Relaxed structures: I41/amd LuVO4(100) on I41/amd ThSiO4(100)

1 cell of LuVO4(100) on 1 of ThSiO4(100), with [001] along [001]; the film is strained by +2.6% and +2.2% in the plane and −1.0% along its normal. The learned potential PET-MAD placed the film on the substrate, for up to three pairs of terminations. DFT then relaxed up to 6 Å on each side of the interface, with the rest of the substrate held and the rest of the film rigid, and the same atoms of each slab alone.

The interface (12 Lu, 96 O, 12 Si, 12 Th and 12 V atoms), relaxed in r2SCAN+rVV10:
144
Lattice="6.3307 0 0 0 7.1245 0 0 0 56" pbc="T T F"
O 5.184 3.557 7.538
O 5.887 7.122 7.534
O 3.647 1.237 8.635
O 1.098 2.316 8.632
Si 0.012 3.557 8.649
O 1.097 4.799 8.629
O 3.648 5.877 8.631
Si 4.732 7.12 8.65
Th 3.281 3.558 8.731
Th 1.461 7.118 8.732
O 5.36 3.561 10.005
O 5.721 7.122 10.002
O 2.652 3.563 10.986
O 2.095 7.12 10.986
Si 1.593 3.56 12.242
Si 3.154 7.119 12.241
O 4.195 1.256 12.255
O 0.554 2.298 12.256
Th 4.765 3.557 12.258
O 0.553 4.82 12.258
O 4.195 5.859 12.256
Th 6.312 7.122 12.257
O 2.121 0 13.507
O 2.627 3.562 13.507
O 5.792 0 14.548
O 5.287 3.562 14.548
Th 1.583 0 15.809
Si 4.748 0 15.809
O 3.704 1.261 15.809
O 1.044 2.302 15.809
Si 0 3.562 15.809
Th 3.165 3.562 15.809
O 1.044 4.823 15.809
O 3.704 5.864 15.809
O 5.792 0 17.069
O 5.287 3.562 17.069
O 2.121 0 18.11
O 2.627 3.562 18.11
Th 0 0 19.371
Si 3.165 0 19.371
O 4.21 1.261 19.371
O 0.539 2.302 19.371
Si 1.583 3.562 19.371
Th 4.748 3.562 19.371
O 0.539 4.823 19.371
O 4.21 5.864 19.371
O 2.121 0 20.632
O 2.627 3.562 20.632
O 5.792 0 21.673
O 5.287 3.562 21.673
Th 1.588 0 22.937
Si 4.75 0 22.932
O 3.704 1.259 22.935
O 1.044 2.303 22.935
Th 3.16 3.562 22.937
Si 6.329 3.562 22.932
O 1.044 4.822 22.935
O 3.704 5.865 22.935
O 5.801 0 24.185
O 5.278 3.562 24.185
O 2.144 0 25.257
O 2.604 3.562 25.257
Th 0.038 0 26.478
Si 3.176 0 26.539
O 4.227 1.256 26.519
O 0.521 2.307 26.52
Si 1.571 3.563 26.539
Th 4.71 3.563 26.478
O 0.521 4.818 26.519
O 4.227 5.869 26.52
O 2.139 0.001 27.795
O 2.609 3.563 27.795
O 5.912 0.002 28.771
O 5.167 3.564 28.771
Lu 1.607 0.002 29.936
Lu 3.141 3.564 29.936
V 4.724 0.002 30.032
O 3.643 1.327 29.998
O 1.104 2.239 29.999
V 0.023 3.564 30.032
O 1.105 4.889 29.999
O 3.643 5.801 29.999
O 5.822 0.003 31.326
O 5.255 3.564 31.326
O 2.064 0.002 32.112
O 2.682 3.565 32.112
Lu 0.05 0.002 33.434
V 3.186 0.003 33.416
O 4.266 1.328 33.429
O 0.481 2.239 33.43
V 1.56 3.565 33.416
Lu 4.697 3.566 33.434
O 0.48 4.889 33.429
O 4.266 5.802 33.429
O 2.044 0.001 34.706
O 2.702 3.567 34.706
O 5.868 0.004 35.554
O 5.209 3.565 35.554
Lu 1.561 0.003 36.849
V 4.731 0.004 36.85
O 3.611 1.292 36.848
O 1.13 2.274 36.847
V 0.016 3.566 36.85
Lu 3.185 3.565 36.85
O 1.132 4.857 36.853
O 3.617 5.837 36.852
O 5.867 0.004 38.145
O 5.21 3.563 38.145
O 2.044 0.003 38.994
O 2.702 3.566 38.993
Lu 0.02 0.003 40.289
V 3.181 0.004 40.289
O 4.297 1.295 40.292
O 0.452 2.275 40.291
V 1.565 3.566 40.289
Lu 4.727 3.565 40.289
O 0.445 4.854 40.287
O 4.295 5.836 40.286
O 2.044 0.001 41.584
O 2.702 3.567 41.585
O 5.868 0.004 42.433
O 5.209 3.565 42.433
V 4.739 0.004 43.723
O 3.654 1.322 43.722
O 1.089 2.243 43.719
V 0.01 3.565 43.722
O 1.092 4.885 43.724
O 3.659 5.807 43.723
Lu 1.579 0.004 43.75
Lu 3.172 3.568 43.75
O 5.867 0.002 45.021
O 5.212 3.561 45.019
O 2.08 0.001 45.896
O 2.671 3.562 45.896
Lu 0.081 0.003 47.116
Lu 4.67 3.565 47.116
V 3.179 0.003 47.262
O 4.312 1.318 47.31
O 0.441 2.247 47.309
V 1.572 3.564 47.261
O 0.436 4.877 47.305
O 4.309 5.809 47.309
O 2 -0.001 48.43
O 2.748 3.568 48.431

The strained slab of I41/amd LuVO4(100) alone (12 Lu, 48 O and 12 V atoms), relaxed in r2SCAN+rVV10:
72
Lattice="6.3307 0 0 0 7.1245 0 0 0 33.6" pbc="T T F"
O 5.914 0.003 6.989
O 5.159 3.565 6.989
O 3.596 1.322 8.112
O 1.146 2.246 8.112
O 1.147 4.885 8.112
O 3.597 5.808 8.112
V 4.731 0.003 8.155
V 0.012 3.565 8.155
Lu 1.484 0.003 8.294
Lu 3.259 3.565 8.294
O 5.841 0.003 9.514
O 5.233 3.565 9.514
O 2.035 0.003 10.364
O 2.708 3.566 10.364
Lu 0.019 0.004 11.637
Lu 4.723 3.566 11.637
V 3.181 0.004 11.654
O 4.262 1.326 11.659
O 0.48 2.243 11.659
V 1.561 3.566 11.654
O 0.479 4.888 11.659
O 4.263 5.806 11.659
O 2.042 0.002 12.936
O 2.7 3.568 12.937
O 5.865 0.005 13.784
O 5.207 3.567 13.785
Lu 1.559 0.004 15.08
V 4.728 0.005 15.08
O 3.608 1.293 15.078
O 1.127 2.275 15.078
V 0.013 3.567 15.08
Lu 3.183 3.566 15.08
O 1.129 4.858 15.083
O 3.615 5.838 15.082
O 5.865 0.005 16.376
O 5.207 3.565 16.375
O 2.041 0.004 17.224
O 2.7 3.567 17.224
Lu 0.018 0.004 18.52
V 3.179 0.005 18.519
O 4.295 1.296 18.523
O 0.449 2.276 18.522
V 1.563 3.567 18.52
Lu 4.724 3.566 18.519
O 0.443 4.855 18.518
O 4.293 5.837 18.517
O 2.042 0.002 19.815
O 2.7 3.568 19.815
O 5.865 0.005 20.663
O 5.207 3.567 20.663
O 1.087 2.244 21.95
Lu 1.577 0.005 21.981
V 4.736 0.005 21.954
O 3.652 1.323 21.953
V 0.007 3.566 21.952
Lu 3.169 3.569 21.981
O 1.089 4.886 21.954
O 3.656 5.808 21.953
O 5.209 3.562 23.25
O 5.865 0.003 23.251
O 2.078 0.003 24.127
O 2.669 3.563 24.126
Lu 0.078 0.004 25.347
Lu 4.668 3.567 25.347
V 3.177 0.004 25.493
O 4.309 1.319 25.54
O 0.439 2.248 25.539
V 1.569 3.565 25.491
O 0.434 4.879 25.536
O 4.307 5.81 25.54
O 1.998 0.001 26.661
O 2.745 3.569 26.662
